Relaxed point defects in TlScO3 (R3c)

Each is one defect in a periodic cell, named by the atoms that it adds and removes. Nearby atoms may have rearranged, and its site needn't be the most stable one. Unless it was free, the lattice is the bulk crystal's, which may come from another functional.

Tl in place of one O atom (O35Sc12Tl13, charge +3), relaxed in r2SCAN:
60
Lattice="-2.7693 7.9943 -4.8421 -5.5386 6.3955 4.8421 5.5386 6.3955 4.8421" pbc="T T T"
Sc -2.645 11.396 -2.087
O -1.775 6.081 -1.404
O -1.682 9.745 -1.366
O -4.538 10.872 -1.444
Tl -5.403 12.758 -0.86
Tl -2.738 7.941 -0.79
Tl 0.081 12.813 -0.725
Sc -2.728 4.806 0.038
Sc 0.008 9.584 0.018
Tl -0.659 2.272 0.379
O -3.466 6.514 1.008
O 2.098 6.465 1.035
O -1.173 8.174 1.026
O 1.824 9.279 1.028
O -6.231 11.2 1.042
O -3.909 12.929 0.965
O 1.686 12.983 1.011
O -6.501 14.124 0.985
O 1.49 3.32 1.102
O -3.819 9.401 1.091
O -0.617 11.271 1.058
O -1.008 14.04 1.066
O -1.048 4.517 1.25
Tl -0.011 6.416 1.579
Tl 2.714 11.165 1.643
Tl -0.244 15.927 1.641
Tl -5.574 16.008 1.638
Tl -2.681 11.257 1.668
Sc 2.729 7.936 2.438
Sc -5.552 12.872 2.395
Sc -2.84 17.543 2.389
Sc -2.756 7.962 2.455
Sc 0.023 12.76 2.466
Tl -5.431 9.713 2.681
O -1.613 6.581 3.436
O 3.984 6.553 3.425
O -2.139 9.684 3.448
O 1.181 11.343 3.45
O -4.383 11.445 3.411
O -4.894 14.506 3.438
O 0.72 14.476 3.396
O -1.697 16.102 3.415
O 0.783 5.035 3.523
O -4.622 7.769 3.495
O 0.974 7.762 3.474
O 3.571 9.623 3.498
O -1.747 12.512 3.54
O -4.597 17.323 3.463
Tl -0.034 9.613 4.017
Tl -2.816 14.321 4.06
Sc -0.011 15.961 4.642
Sc -2.602 20.45 4.626
Sc -0.022 6.445 4.868
Sc -2.883 11.101 4.87
O 1.609 9.761 5.811
O -0.716 8.092 5.866
O -1.034 10.888 5.867
O -1.05 14.627 5.936
Tl -0.043 12.73 6.281
O 0.821 11.157 8.169

Tl in place of one O atom (O35Sc12Tl13, charge +5), loosely relaxed in r2SCAN:
60
Lattice="-2.7693 7.9943 -4.8421 -5.5386 6.3955 4.8421 5.5386 6.3955 4.8421" pbc="T T T"
Sc -2.656 11.365 -2.012
O -4.587 10.83 -1.636
O -1.803 6.084 -1.461
O -1.64 9.745 -1.345
Tl -5.506 12.698 -0.91
Tl -2.707 7.94 -0.818
Tl 0.056 12.776 -0.586
Sc -2.734 4.812 -0.005
Sc -2.864 14.398 0.038
Tl -0.406 2.666 0.112
Sc 0.025 9.541 0.064
O -3.747 9.384 0.946
O -6.249 11.221 0.879
O -3.952 12.849 0.921
O -3.418 6.522 0.985
O 1.663 12.931 0.975
O -6.536 14.153 1.035
O -1.137 8.121 1.054
O 1.843 9.24 1.1
O -0.601 11.205 1.118
O -1.117 13.936 1.122
O 1.46 3.267 1.157
O -1.01 4.473 1.221
O 2.193 6.42 1.184
Tl -0.284 15.86 1.394
Tl 0.062 6.417 1.625
Tl 2.718 11.161 1.609
Tl -2.668 11.257 1.686
Tl -5.532 15.976 1.719
Tl -5.404 9.708 2.363
Sc -5.548 12.851 2.393
Sc -2.832 17.537 2.409
Sc -2.736 7.941 2.45
Sc 0.004 12.726 2.503
Sc 2.736 7.982 2.552
O 0.767 14.466 3.267
O -1.633 6.486 3.398
O -2.172 9.674 3.445
O 3.61 9.746 3.403
O -4.45 11.365 3.433
O -1.715 16.051 3.356
O 0.833 5.036 3.518
O -4.637 7.825 3.509
O 0.966 7.751 3.527
O 1.149 11.339 3.508
O -4.872 14.459 3.475
O -4.587 17.336 3.504
O -1.764 12.481 3.598
Tl -0.068 9.597 4.011
Tl -2.803 14.308 4.122
O 3.855 7.208 4.384
Sc -0.006 15.921 4.443
Sc -2.612 20.545 4.7
Sc -2.895 11.102 4.865
O 1.636 9.76 5.824
O -0.729 8.099 5.852
O -1.062 10.866 5.886
O -1.023 14.542 5.932
Tl 0.032 12.653 6.074
O 0.688 11.287 8.128

Tl in place of one O atom (O35Sc12Tl13, charge -1), relaxed in r2SCAN:
60
Lattice="-2.7693 7.9943 -4.8421 -5.5386 6.3955 4.8421 5.5386 6.3955 4.8421" pbc="T T T"
Sc -2.671 11.347 -2.163
O -1.706 6.067 -1.419
O -1.662 9.755 -1.38
O -4.462 10.896 -1.33
O 0.914 10.953 -1.335
Tl -5.428 12.783 -0.985
Tl -2.722 7.948 -0.837
Tl 0.027 12.819 -0.684
Sc 0.032 9.566 0.016
Tl -0.644 2.253 0.254
O -4.04 12.988 0.822
O -3.393 6.561 0.855
O -1.12 8.148 0.983
O 1.808 9.277 1.019
O -3.733 9.413 1.035
O 1.644 12.974 1.035
O 2.052 6.478 1.051
O -0.633 11.146 1.139
O -6.199 11.207 1.082
O -1.27 13.745 1.128
O -6.569 14.215 1.062
O 1.626 3.461 1.184
O -1.104 4.489 1.239
Tl -0.302 15.901 1.455
Tl -0.024 6.371 1.571
Tl 2.76 11.143 1.639
Tl -2.688 11.368 1.59
Tl -5.582 16.065 1.625
Sc -5.539 12.913 2.332
Sc -2.756 7.985 2.37
Sc -2.846 17.529 2.431
Sc 2.752 7.962 2.458
Sc 0.027 12.801 2.48
Tl -5.274 9.813 2.865
O -4.433 7.212 3.234
O -1.586 6.576 3.342
O -4.057 11.834 3.303
O 1.178 11.369 3.375
O -4.853 14.571 3.376
O -1.715 16.06 3.437
O 0.736 4.999 3.481
O 3.932 6.57 3.508
O 0.937 7.738 3.462
O -2.123 9.635 3.523
O 0.723 14.435 3.484
O 3.227 9.584 3.567
O -1.981 18.859 3.667
O -1.518 12.52 3.766
Tl -0.005 9.648 4.041
Tl -2.79 14.263 4.069
Sc -2.608 20.434 4.634
Sc -0.01 15.967 4.667
Sc -0.049 6.443 4.826
Sc 2.773 11.162 4.834
Sc -2.797 11.159 4.885
O 1.368 10.078 5.849
O -0.715 8.093 5.858
O -1.109 14.616 5.916
O -1.143 10.972 6.085
Tl 0.017 12.756 6.225

Tl in place of one O atom (O35Sc12Tl13, charge +2, atomic moments summing to 0.8 μB), loosely relaxed in r2SCAN:
60
Lattice="-2.7693 7.9943 -4.8421 -5.5386 6.3955 4.8421 5.5386 6.3955 4.8421" pbc="T T T"
Sc -2.618 11.381 -2.096
O -1.765 6.078 -1.415
O -1.672 9.732 -1.364
O -4.467 10.899 -1.361
Tl -5.397 12.766 -0.879
Tl -2.734 7.935 -0.819
Tl 0.068 12.815 -0.709
Sc -2.745 4.804 0.012
Sc 0.019 9.578 0.013
Tl -0.705 2.294 0.394
O -3.427 6.522 0.966
O 2.083 6.482 1.02
O -1.146 8.159 1.001
O 1.83 9.276 1.017
O -3.938 12.943 0.966
O 1.677 13.004 1.016
O -6.511 14.136 0.991
O -3.806 9.412 1.104
O -6.221 11.174 1.077
O -0.622 11.225 1.078
O -1.11 13.921 1.09
O 1.588 3.38 1.169
O -1.068 4.507 1.249
Tl -0.009 6.396 1.577
Tl 2.724 11.17 1.616
Tl -0.313 15.898 1.567
Tl -5.571 16.006 1.636
Tl -2.686 11.281 1.661
Sc 2.731 7.935 2.436
Sc -2.717 7.973 2.415
Sc -5.555 12.859 2.385
Sc 0.013 12.764 2.466
Tl -5.417 9.659 2.703
O -4.583 7.665 3.333
O -1.604 6.584 3.42
O 3.962 6.567 3.448
O 1.19 11.345 3.406
O -4.386 11.416 3.407
O -4.887 14.499 3.424
O -1.698 16.118 3.423
O 0.771 5.036 3.514
O 0.983 7.763 3.486
O 3.547 9.631 3.478
O -2.128 9.672 3.47
O 0.707 14.413 3.482
O -4.59 17.333 3.486
O -1.754 12.51 3.552
Tl -0.027 9.629 4.032
Tl -2.808 14.335 4.052
Sc 0.007 15.972 4.63
Sc -0.037 6.443 4.861
Sc -2.864 11.116 4.883
O 1.509 9.87 5.788
O -0.71 8.094 5.881
O -1.057 10.939 5.917
O -1.049 14.639 5.946
Tl -0.003 12.751 6.268
Sc -0.073 9.575 7.24
O 0.819 11.127 8.253
Sc 0.157 12.506 9.467

Tl in place of one O atom (O35Sc12Tl13, charge +4, atomic moments summing to 0.8 μB), loosely relaxed in r2SCAN:
60
Lattice="-2.7693 7.9943 -4.8421 -5.5386 6.3955 4.8421 5.5386 6.3955 4.8421" pbc="T T T"
Sc -2.641 11.386 -2.05
O -4.556 10.845 -1.503
O -1.782 6.072 -1.409
O -1.672 9.733 -1.365
Tl -5.418 12.736 -0.862
Tl -2.734 7.935 -0.795
Tl 0.095 12.829 -0.708
Sc -2.744 4.82 0.036
Sc 0.012 9.578 0.028
Tl -0.616 2.394 0.29
O -3.473 6.52 1.014
O -1.172 8.159 1.031
O 1.835 9.279 1.039
O -6.229 11.204 1.006
O -3.914 12.911 0.95
O 1.695 12.983 1.023
O -6.496 14.129 0.994
O 1.449 3.288 1.105
O 2.109 6.449 1.058
O -3.805 9.4 1.062
O -0.607 11.272 1.06
O -1.007 14.042 1.073
O -1.046 4.486 1.253
Tl -0.001 6.412 1.598
Tl 2.714 11.169 1.634
Tl -0.245 15.933 1.619
Tl -2.666 11.262 1.667
Tl -5.56 15.996 1.656
Sc -5.552 12.872 2.399
Sc -2.853 17.542 2.403
Sc 2.719 7.94 2.451
Sc -2.754 7.959 2.456
Sc 0.028 12.748 2.472
Tl -5.424 9.725 2.614
O -1.614 6.553 3.418
O -2.148 9.683 3.447
O -4.391 11.44 3.415
O -4.888 14.5 3.448
O 0.729 14.484 3.358
O -1.703 16.093 3.405
O 0.796 5.036 3.522
O 3.972 6.623 3.533
O -4.63 7.805 3.54
O 0.965 7.762 3.479
O 3.587 9.628 3.509
O 1.18 11.333 3.462
O -4.61 17.331 3.467
O -1.746 12.502 3.551
Tl -0.044 9.608 4.019
Tl -2.815 14.311 4.064
Sc -0.015 15.943 4.611
Sc -2.595 20.457 4.642
Sc -0.028 6.441 4.867
Sc -2.89 11.1 4.859
O 1.614 9.757 5.82
O -0.715 8.097 5.862
O -1.047 10.888 5.883
O -1.043 14.616 5.934
Tl -0.05 12.724 6.276
O 0.805 11.182 8.155
